Relaxed surfaces of CdSb2O6 (P42/mnm)

Miller indices refer to the conventional cell with roughly a = 4.8 Å, c = 9.5 Å. A slab's termination, or an adsorbate's site, needn't be the most stable one. Unless it was free, the lattice is the bulk crystal's, which may come from another functional.

A (101) slab (6 Cd, 36 O and 12 Sb atoms), relaxed in r2SCAN:
54
Lattice="4.8093 0 0 0 10.6877 0 0 0 27.4641" pbc="T T F"
O 0.495 10.514 7.15
O 3.461 6.638 7.243
Cd 4.591 8.45 7.432
O 0.944 2.421 8.605
Sb 0.118 0.626 8.804
Sb 2.606 6.052 8.814
O 1.48 7.824 8.813
O 3.461 4.308 8.892
O 3.639 9.744 9.008
O 1.013 5.273 9.656
Sb 0.061 3.511 10.007
O 3.919 1.722 10.116
O 1.341 10.556 10.086
Sb 2.39 8.883 10.247
O 3.353 7.119 10.277
O 1.465 3.07 11.415
Cd 2.48 1.044 11.63
O 3.886 4.322 11.597
Cd 0.085 6.309 11.568
O 1.047 8.338 11.573
O 3.448 9.707 11.739
O 1.628 5.653 12.909
O 0.923 0.316 13.02
Sb 2.488 3.841 12.955
Sb 0.039 9.188 13.053
O 3.853 7.471 13.235
O 3.489 2.147 13.287
O 1.085 3.064 14.177
O 1.449 8.427 14.229
O 3.327 4.895 14.444
Sb 2.444 6.711 14.411
Sb 0.083 1.37 14.509
O 4.033 10.245 14.555
O 1.044 6.191 15.726
Cd 0.075 4.166 15.834
O 1.482 0.889 15.868
O 3.452 7.56 15.891
Cd 2.49 9.59 15.896
O 3.87 2.141 16.049
Sb 4.795 7.015 17.218
O 0.948 8.779 17.187
O 1.514 3.489 17.348
O 3.746 5.343 17.378
Sb 2.466 1.7 17.457
O 3.418 10.625 17.808
O 1.235 6.154 18.456
O 1.056 0.903 18.572
Sb 2.522 4.584 18.661
O 3.885 8.074 18.651
Sb 0.201 9.847 18.65
O 3.349 2.79 18.859
Cd 2.187 7.448 20.032
O 1.057 9.26 20.221
O 2.9 5.384 20.314
